Relaxed structures: BN on ZrNI

In the stack, the two sheets are strained by up to about 3% to share a cell.

The stack (B9I8N17Zr8), relaxed in r2SCAN+rVV10:
42
Lattice="7.4793 0 0 -3.7397 6.4773 0 0 0 24.578" pbc="T T F"
I 1.87 1.08 7.001
I 5.61 1.08 7.001
I 0 4.318 7.001
I 3.74 4.318 7.001
Zr 0 0 9.206
Zr 3.74 0 9.206
Zr -1.87 3.239 9.206
Zr 1.87 3.239 9.206
N 0 2.159 9.609
N 3.74 2.159 9.609
N -1.87 5.398 9.609
N 1.87 5.398 9.609
N 0 0 11.346
N 3.74 0 11.346
N -1.87 3.239 11.346
N 1.87 3.239 11.346
Zr 0 2.159 11.75
Zr 3.74 2.159 11.75
Zr -1.87 5.398 11.75
Zr 1.87 5.398 11.75
I 1.87 1.079 13.955
I 5.61 1.079 13.955
I 0 4.318 13.955
I 3.739 4.319 13.955
B 0.31 0.17 17.576
B 2.803 0.17 17.577
B 5.296 0.17 17.577
N 0.31 1.609 17.578
N 2.803 1.61 17.579
N 5.296 1.61 17.58
B -0.937 2.329 17.577
B 1.557 2.329 17.577
B 4.05 2.329 17.577
N -0.937 3.768 17.579
N 1.557 3.769 17.578
N 4.05 3.768 17.58
B -2.183 4.488 17.577
B 0.31 4.488 17.577
B 2.803 4.488 17.577
N -2.183 5.927 17.578
N 0.31 5.928 17.578
N 2.803 5.928 17.578
